Relaxed structures: Pmc21 AlInN2(010) [wurtzite (10-10)] on P21/c BaO2H2(001)

6 cells of AlInN2(010) on 2 of BaO2H2(001), with [100] along [100]; the film is strained by +1.9% and −3.2% in the plane and +0.6% along its normal. The learned potential PET-MAD placed the film on the substrate, for up to three pairs of terminations. DFT then relaxed up to 6 Å on each side of the interface, with the rest of the substrate held and the rest of the film rigid, and the same atoms of each slab alone.

The interface (48 Al, 32 Ba, 64 H, 48 In, 96 N and 64 O atoms), relaxed in r2SCAN+rVV10:
352
Lattice="6.6983 0 0 0 15.5805 0 0 0 53.76" pbc="T T F"
Ba 0.296 3.865 6.816
Ba 0.296 11.655 6.816
H 3.626 4.012 6.986
H 3.626 11.802 6.986
O 2.831 3.449 7.083
H 2.412 5.718 7.079
O 2.831 11.239 7.083
H 2.412 13.508 7.079
O 5.083 5.296 7.274
O 5.083 13.086 7.274
Ba 3.433 0.975 7.446
O 5.992 1.445 7.374
Ba 3.433 8.765 7.446
O 5.992 9.235 7.374
O 1.814 6.317 7.546
O 1.814 14.107 7.546
H 0.137 1.226 7.803
H 4.5 5.841 7.823
H 0.137 9.016 7.803
H 4.5 13.631 7.823
H 3.015 6.612 8.724
H 3.015 14.402 8.724
H 5.286 2.004 9.147
H 5.286 9.794 9.147
O 3.842 6.791 9.242
O 3.842 14.582 9.242
O 1.494 1.167 9.296
Ba 6.557 6.752 9.314
O 1.494 8.957 9.296
Ba 6.557 14.542 9.314
H 1.089 2.044 9.395
H 1.089 9.835 9.395
H 6.119 3.701 9.457
O 0.354 3.96 9.482
H 6.119 11.491 9.457
O 0.354 11.75 9.482
O 4.639 2.253 9.829
O 4.639 10.044 9.829
Ba 2.958 4.277 9.983
Ba 2.958 12.068 9.983
Ba 3.236 0.403 11.364
Ba 3.236 8.193 11.364
O 1.503 6.209 11.52
O 1.503 13.999 11.52
O 5.846 0.046 11.877
H 5.089 6.041 11.871
H 0.059 7.479 11.9
O 5.846 7.836 11.877
H 5.089 13.831 11.871
H 0.059 15.27 11.9
Ba 6.333 2.765 12.013
O 4.71 5.148 11.998
Ba 6.333 10.555 12.013
O 4.71 12.938 11.998
H 0.907 5.743 12.133
H 0.907 13.533 12.133
O 2.302 2.829 12.22
O 2.302 10.619 12.22
H 3.117 2.742 12.774
H 3.117 10.532 12.774
H 6.002 5.048 13.198
H 6.002 12.838 13.198
H 1.514 2.047 13.839
O 0.118 4.962 13.752
H 1.514 9.838 13.839
O 0.118 12.752 13.752
O 4.409 2.642 13.974
Ba 2.786 5.025 13.959
O 4.409 10.432 13.974
Ba 2.786 12.815 13.959
H 2.362 0.311 14.072
H 4.03 1.75 14.101
O 3.273 7.744 14.095
H 2.362 8.101 14.072
H 4.03 9.54 14.101
O 3.273 15.535 14.095
O 0.907 1.574 14.44
O 0.907 9.364 14.44
Ba 5.877 7.395 14.662
Ba 5.877 15.186 14.662
Ba 6.188 3.5 15.932
Ba 6.188 11.291 15.932
O 4.459 5.469 16.154
O 4.459 13.259 16.154
O 2.094 3.849 16.499
H 3.004 4.206 16.522
H 1.336 5.645 16.493
O 2.094 11.639 16.499
H 3.004 11.996 16.522
H 1.336 13.435 16.493
Ba 2.58 1.13 16.635
O 0.957 6.537 16.621
Ba 2.58 8.92 16.635
O 0.957 14.328 16.621
O 5.248 1.067 16.842
H 3.852 5.943 16.756
O 5.248 8.857 16.842
H 3.852 13.733 16.756
H 6.063 1.153 17.397
H 6.063 8.943 17.397
H 2.249 6.637 17.821
H 2.249 14.428 17.821
O 3.064 6.724 18.375
O 3.064 14.514 18.375
H 4.46 1.848 18.462
H 4.46 9.638 18.462
O 0.657 1.253 18.596
Ba 5.732 6.66 18.582
O 0.657 9.043 18.596
Ba 5.732 14.451 18.582
H 0.278 2.146 18.724
H 5.308 3.584 18.695
O 6.219 3.941 18.718
H 0.278 9.936 18.724
H 5.308 11.374 18.695
O 6.219 11.731 18.718
O 3.883 10.183 19.026
O 3.86 2.286 19.098
Ba 2.159 12.074 19.193
Ba 2.091 4.279 19.397
Ba 2.447 0.397 20.58
Ba 2.429 8.172 20.597
O 0.593 6.215 20.788
O 0.68 13.938 20.899
O 5.115 0.128 21.047
H 6.045 15.428 21.027
H 5.87 7.549 21.084
O 5.105 8.157 21.061
Ba 5.563 10.798 21.14
O 4.142 12.997 21.109
H 6.561 13.46 21.089
H 4.391 13.938 21.106
O 3.88 4.902 21.297
O 1.51 10.746 21.278
Ba 5.468 2.819 21.356
O 1.449 2.735 21.518
H 4.303 5.71 21.617
H 0.455 6.095 21.74
H 1.51 10.111 22.055
H 1.218 2.245 22.338
O 1.534 8.785 23.017
Ba 2.152 12.63 22.983
O 2.658 15.197 23.186
H 3.443 1.141 23.413
Ba 2.413 4.363 23.596
H 1.296 0.74 23.653
O 4.057 1.847 23.721
H 2.765 7.403 23.683
Ba 5.608 8.433 23.689
Ba 5.518 14.838 23.651
O 0.533 1.354 23.762
O 6.453 11.953 23.801
O 3.467 6.749 23.896
H 1.602 9.098 23.934
O 0.155 6.104 24.045
H 5.545 11.589 23.955
O 3.936 11.046 24.109
H 2.798 15.017 24.142
H 6.561 5.248 24.427
H 3.783 10.206 24.673
In 0.442 1.83 25.901
In 3.8 1.879 25.912
N 0.403 14.281 25.934
N 3.798 14.269 25.872
N 0.438 3.937 25.979
N 3.734 3.981 26.011
N 0.4 9.04 25.989
N 3.801 9.071 25.998
In 0.36 12.16 25.986
In 0.457 6.914 26.083
In 3.736 6.934 26.055
In 3.796 12.153 26.06
Al 2.09 14.731 26.75
Al 5.438 4.342 26.814
Al 2.089 9.499 26.801
Al 5.456 14.725 26.85
N 2.128 1.018 26.921
N 5.455 1.014 26.926
Al 2.082 4.322 26.907
Al 5.451 9.499 26.89
N 5.433 6.197 27.047
N 2.064 11.376 26.965
N 2.099 6.172 27.098
N 5.451 11.36 27.062
N 2.101 13.992 28.513
N 2.091 3.569 28.615
N 5.445 3.586 28.562
N 2.095 8.797 28.576
N 5.443 8.783 28.625
N 5.438 13.987 28.573
Al 2.105 1.716 28.691
Al 5.453 1.73 28.689
Al 2.081 12.135 28.706
Al 2.094 6.944 28.784
Al 5.437 6.929 28.765
Al 5.445 12.132 28.755
N 0.426 1.255 29.55
N 3.78 1.259 29.554
N 0.416 6.458 29.593
N 3.766 6.457 29.598
N 0.424 11.674 29.579
N 3.754 11.674 29.568
In 0.41 4.285 29.666
In 3.778 4.284 29.662
In 0.428 9.5 29.672
In 3.76 9.503 29.671
In 0.434 14.677 29.653
In 3.755 14.68 29.659
In 0.42 1.705 31.695
In 3.769 1.705 31.695
In 0.42 6.898 31.695
In 3.769 6.898 31.695
In 0.42 12.092 31.695
In 3.769 12.092 31.695
N 0.42 3.869 31.797
N 3.769 3.869 31.797
N 0.42 9.062 31.797
N 3.769 9.062 31.797
N 0.42 14.256 31.797
N 3.769 14.256 31.797
Al 2.094 4.341 32.654
Al 5.443 4.341 32.654
Al 2.094 9.534 32.654
Al 5.443 9.534 32.654
Al 2.094 14.728 32.654
Al 5.443 14.728 32.654
N 2.095 1.01 32.792
N 5.444 1.01 32.792
N 2.095 6.204 32.792
N 5.444 6.204 32.792
N 2.095 11.397 32.792
N 5.444 11.397 32.792
N 2.095 3.607 34.37
N 5.444 3.607 34.37
N 2.095 8.8 34.37
N 5.444 8.8 34.37
N 2.095 13.993 34.37
N 5.444 13.993 34.37
Al 2.095 1.744 34.509
Al 5.444 1.744 34.509
Al 2.095 6.938 34.509
Al 5.444 6.938 34.509
Al 2.095 12.131 34.509
Al 5.444 12.131 34.509
N 0.42 1.272 35.366
N 3.769 1.272 35.366
N 0.42 6.466 35.366
N 3.769 6.466 35.366
N 0.42 11.659 35.366
N 3.769 11.659 35.366
In 0.42 4.302 35.469
In 3.769 4.302 35.469
In 0.42 9.495 35.469
In 3.769 9.495 35.469
In 0.42 14.689 35.469
In 3.769 14.689 35.469
In 0.42 1.705 37.493
In 3.769 1.705 37.493
In 0.42 6.898 37.493
In 3.769 6.898 37.493
In 0.42 12.092 37.493
In 3.769 12.092 37.493
N 0.42 3.869 37.596
N 3.769 3.869 37.596
N 0.42 9.062 37.596
N 3.769 9.062 37.596
N 0.42 14.256 37.596
N 3.769 14.256 37.596
Al 2.094 4.341 38.452
Al 5.443 4.341 38.452
Al 2.094 9.534 38.452
Al 5.443 9.534 38.452
Al 2.094 14.728 38.452
Al 5.443 14.728 38.452
N 2.095 1.01 38.591
N 5.444 1.01 38.591
N 2.095 6.204 38.591
N 5.444 6.204 38.591
N 2.095 11.397 38.591
N 5.444 11.397 38.591
N 2.095 3.607 40.169
N 5.444 3.607 40.169
N 2.095 8.8 40.169
N 5.444 8.8 40.169
N 2.095 13.993 40.169
N 5.444 13.993 40.169
Al 2.095 1.744 40.308
Al 5.444 1.744 40.308
Al 2.095 6.938 40.308
Al 5.444 6.938 40.308
Al 2.095 12.131 40.308
Al 5.444 12.131 40.308
N 0.42 1.272 41.165
N 3.769 1.272 41.165
N 0.42 6.466 41.165
N 3.769 6.466 41.165
N 0.42 11.659 41.165
N 3.769 11.659 41.165
In 0.42 4.302 41.268
In 3.769 4.302 41.268
In 0.42 9.495 41.268
In 3.769 9.495 41.268
In 0.42 14.689 41.268
In 3.769 14.689 41.268
In 0.421 1.691 43.292
In 3.77 1.691 43.292
In 0.421 6.885 43.292
In 3.77 6.885 43.292
In 0.421 12.078 43.292
In 3.77 12.078 43.292
N 0.422 3.859 43.379
N 3.771 3.859 43.379
N 0.422 9.052 43.379
N 3.771 9.052 43.379
N 0.422 14.246 43.379
N 3.771 14.246 43.379
Al 2.096 4.337 44.192
Al 5.445 4.337 44.192
Al 2.096 9.53 44.192
Al 5.445 9.53 44.192
Al 2.096 14.724 44.192
Al 5.445 14.724 44.192
N 2.096 0.995 44.381
N 5.445 0.995 44.381
N 2.096 6.189 44.381
N 5.445 6.189 44.381
N 2.096 11.382 44.381
N 5.445 11.382 44.381
N 2.095 3.581 45.935
N 5.445 3.581 45.935
N 2.095 8.774 45.935
N 5.445 8.774 45.935
N 2.095 13.968 45.935
N 5.445 13.968 45.935
Al 2.098 1.723 46.156
Al 5.447 1.723 46.156
Al 2.098 6.916 46.156
Al 5.447 6.916 46.156
Al 2.098 12.11 46.156
Al 5.447 12.11 46.156
In 0.42 4.44 46.848
In 3.769 4.44 46.848
In 0.42 9.633 46.848
In 3.769 9.633 46.848
In 0.42 14.827 46.848
In 3.769 14.827 46.848
N 0.423 1.296 46.942
N 3.772 1.296 46.942
N 0.423 6.49 46.942
N 3.772 6.49 46.942
N 0.423 11.683 46.942
N 3.772 11.683 46.942

The strained slab of Pmc21 AlInN2(010) [wurtzite (10-10)] alone (48 Al, 48 In and 96 N atoms), relaxed in r2SCAN+rVV10:
192
Lattice="6.6983 0 0 0 15.5805 0 0 0 34.56" pbc="T T F"
N 0.42 3.893 6.819
N 3.769 3.893 6.819
N 0.42 9.086 6.819
N 3.769 9.086 6.819
N 0.42 14.279 6.819
N 3.769 14.279 6.819
In 0.42 1.838 6.897
In 3.769 1.838 6.897
In 0.42 7.032 6.897
In 3.769 7.032 6.897
In 0.42 12.225 6.897
In 3.769 12.225 6.897
Al 2.095 4.317 7.588
Al 5.444 4.317 7.588
Al 2.095 9.511 7.588
Al 5.444 9.51 7.588
Al 2.095 14.704 7.588
Al 5.444 14.704 7.588
N 2.095 0.98 7.817
N 5.444 0.98 7.817
N 2.095 6.173 7.817
N 5.444 6.173 7.817
N 2.095 11.367 7.817
N 5.444 11.367 7.817
N 2.095 3.588 9.371
N 5.444 3.588 9.371
N 2.095 8.782 9.371
N 5.444 8.781 9.371
N 2.095 13.975 9.371
N 5.444 13.975 9.371
Al 2.095 1.738 9.555
Al 5.444 1.738 9.555
Al 2.095 6.931 9.555
Al 5.444 6.931 9.555
Al 2.095 12.125 9.555
Al 5.444 12.124 9.555
N 0.42 1.262 10.375
N 3.769 1.262 10.375
N 0.42 6.456 10.375
N 3.769 6.456 10.375
N 0.42 11.649 10.375
N 3.769 11.649 10.375
In 0.42 4.285 10.455
In 3.769 4.285 10.455
In 0.42 9.479 10.455
In 3.769 9.479 10.455
In 0.42 14.672 10.455
In 3.769 14.672 10.455
In 0.42 1.702 12.494
In 3.769 1.702 12.494
In 0.42 6.896 12.494
In 3.769 6.896 12.494
In 0.42 12.089 12.494
In 3.769 12.089 12.494
N 0.42 3.866 12.596
N 3.769 3.866 12.596
N 0.42 9.06 12.596
N 3.769 9.06 12.596
N 0.42 14.253 12.596
N 3.769 14.253 12.596
Al 2.093 4.338 13.453
Al 5.442 4.338 13.453
Al 2.093 9.532 13.453
Al 5.442 9.532 13.453
Al 2.093 14.725 13.453
Al 5.442 14.725 13.453
N 2.094 1.008 13.592
N 5.444 1.008 13.592
N 2.094 6.201 13.592
N 5.444 6.201 13.592
N 2.094 11.395 13.592
N 5.444 11.395 13.592
N 2.094 3.604 15.17
N 5.443 3.604 15.17
N 2.094 8.797 15.17
N 5.443 8.797 15.17
N 2.094 13.991 15.17
N 5.443 13.991 15.17
Al 2.094 1.742 15.309
Al 5.444 1.742 15.309
Al 2.094 6.935 15.309
Al 5.444 6.935 15.309
Al 2.094 12.129 15.309
Al 5.444 12.129 15.309
N 0.42 1.27 16.166
N 3.769 1.27 16.166
N 0.42 6.463 16.166
N 3.769 6.463 16.166
N 0.42 11.657 16.166
N 3.769 11.657 16.166
In 0.419 4.299 16.268
In 3.769 4.299 16.268
In 0.419 9.493 16.268
In 3.769 9.493 16.268
In 0.419 14.686 16.268
In 3.769 14.686 16.268
In 0.42 1.702 18.293
In 3.769 1.702 18.293
In 0.42 6.896 18.293
In 3.769 6.896 18.293
In 0.42 12.089 18.293
In 3.769 12.089 18.293
N 0.42 3.866 18.395
N 3.769 3.866 18.395
N 0.42 9.06 18.395
N 3.769 9.06 18.395
N 0.42 14.253 18.395
N 3.769 14.253 18.395
Al 2.093 4.338 19.252
Al 5.442 4.338 19.252
Al 2.093 9.532 19.252
Al 5.442 9.532 19.252
Al 2.093 14.725 19.252
Al 5.442 14.725 19.252
N 2.094 1.008 19.39
N 5.444 1.008 19.39
N 2.094 6.201 19.39
N 5.444 6.201 19.39
N 2.094 11.395 19.39
N 5.444 11.395 19.39
N 2.094 3.604 20.968
N 5.443 3.604 20.968
N 2.094 8.797 20.968
N 5.443 8.797 20.968
N 2.094 13.991 20.968
N 5.443 13.991 20.968
Al 2.094 1.742 21.107
Al 5.444 1.742 21.107
Al 2.094 6.935 21.107
Al 5.444 6.935 21.107
Al 2.094 12.129 21.107
Al 5.444 12.129 21.107
N 0.42 1.27 21.964
N 3.769 1.27 21.964
N 0.42 6.463 21.964
N 3.769 6.463 21.964
N 0.42 11.657 21.964
N 3.769 11.657 21.964
In 0.419 4.299 22.067
In 3.769 4.299 22.067
In 0.419 9.493 22.067
In 3.769 9.493 22.067
In 0.419 14.686 22.067
In 3.769 14.686 22.067
In 0.421 1.689 24.092
In 3.77 1.689 24.092
In 0.421 6.882 24.092
In 3.77 6.882 24.092
In 0.421 12.076 24.092
In 3.77 12.076 24.092
N 0.421 3.856 24.179
N 3.771 3.856 24.179
N 0.421 9.05 24.179
N 3.771 9.05 24.179
N 0.421 14.243 24.179
N 3.771 14.243 24.179
Al 2.096 4.334 24.992
Al 5.445 4.334 24.992
Al 2.096 9.528 24.992
Al 5.445 9.528 24.992
Al 2.096 14.721 24.992
Al 5.445 14.721 24.992
N 2.095 0.993 25.18
N 5.445 0.993 25.18
N 2.095 6.186 25.18
N 5.445 6.186 25.18
N 2.095 11.38 25.18
N 5.445 11.38 25.18
N 2.095 3.578 26.735
N 5.444 3.578 26.735
N 2.095 8.772 26.735
N 5.444 8.772 26.735
N 2.095 13.965 26.735
N 5.444 13.965 26.735
Al 2.097 1.72 26.955
Al 5.447 1.72 26.955
Al 2.097 6.914 26.955
Al 5.447 6.914 26.955
Al 2.097 12.107 26.955
Al 5.447 12.107 26.955
In 0.42 4.437 27.648
In 3.769 4.437 27.648
In 0.42 9.631 27.648
In 3.769 9.631 27.648
In 0.42 14.824 27.648
In 3.769 14.824 27.648
N 0.423 1.294 27.742
N 3.772 1.294 27.742
N 0.423 6.487 27.742
N 3.772 6.487 27.742
N 0.423 11.681 27.742
N 3.772 11.681 27.742
